Relaxed point defects in CaNbO3 (Pnma)

Each is one defect in a periodic cell, named by the atoms that it adds and removes. Nearby atoms may have rearranged, and its site needn't be the most stable one. Unless it was free, the lattice is the bulk crystal's, which may come from another functional.

One interstitial Ni atom (Ca16Nb16NiO48, net moment 1.1 μB), relaxed in r2SCAN with the lattice free:
81
Lattice="0.0835 0.0223 11.0491 5.587 7.9039 -5.4657 0.1603 15.8795 22.13" pbc="T T T"
O 5.549 9.882 -0.448
Nb 5.604 7.907 0.051
O 1.684 3.626 1.062
O 4.451 8.306 1.644
O 2.884 5.953 2.366
Ca 0.229 2 2.642
Nb 2.702 3.971 2.87
O 4.056 7.686 4.358
O 5.571 9.911 5.114
Nb 0.176 3.98 5.377
Ni 2.844 3.97 5.542
Ca 2.659 6.458 5.638
Ca 3.099 10.008 5.587
O 1.603 3.467 6.756
O 4.397 11.509 7.099
O 4.468 8.283 7.17
O 3.012 5.974 7.934
Ca 0.322 2.049 8.21
Nb 2.858 7.957 8.365
Ca 5.379 13.982 8.353
O 2.72 9.923 8.815
O 1.258 4.3 9.373
O 1.178 7.614 9.385
O 4.04 7.624 9.968
O 3.996 12.212 10.006
O 4.04 15.51 10
O 5.543 17.853 10.682
Nb 0.084 0.033 11.032
Nb 0.097 3.98 11.017
Ca 2.63 5.886 11.044
Nb 0.087 7.927 11.043
Ca 3.223 10.019 11.142
Nb 5.677 15.87 11.121
O 0.222 5.945 11.482
O 1.725 8.287 12.164
O 1.769 11.585 12.158
O 4.583 11.566 12.682
O 4.587 16.184 12.779
O 3.044 13.874 13.349
Nb 2.911 7.969 13.799
Ca 0.386 9.815 13.811
Nb 2.913 11.917 13.802
Ca 5.481 13.812 13.874
O 2.765 9.946 14.273
O 0.83 4.201 14.472
O 1.262 7.671 14.945
O 1.368 12.289 15.065
O 4.135 12.24 15.423
O 4.064 15.455 15.499
O 5.499 17.861 16.253
Ca 3.106 17.34 16.526
Ca 2.666 13.79 16.576
Nb 5.589 19.818 16.787
O 0.349 5.959 16.96
O 1.784 8.364 17.714
O 1.714 11.579 17.79
O 4.587 16.148 18.268
O 5.019 19.618 18.741
O 3.083 13.874 18.94
Ca 0.367 10.008 19.339
Nb 3.063 19.826 19.294
Nb 2.936 11.903 19.412
Nb 2.938 15.85 19.414
Ca 5.535 21.797 19.522
O 2.881 17.844 19.798
O 1.265 12.254 20.531
O 1.314 15.491 20.52
O 4.081 20.171 21.102
Ca 2.625 13.801 22.071
Ca 3.218 17.933 22.169
Nb 5.751 19.839 22.196
O 0.216 13.915 22.612
O 1.808 16.195 23.245
O 4.59 19.52 23.84
Nb 2.99 15.862 24.848
Ca 5.527 21.771 25.003
O 2.836 17.846 25.279
O 1.38 15.537 26.043
O 4.245 20.353 26.457
O 0.277 13.909 28.099
O 1.792 16.133 28.855
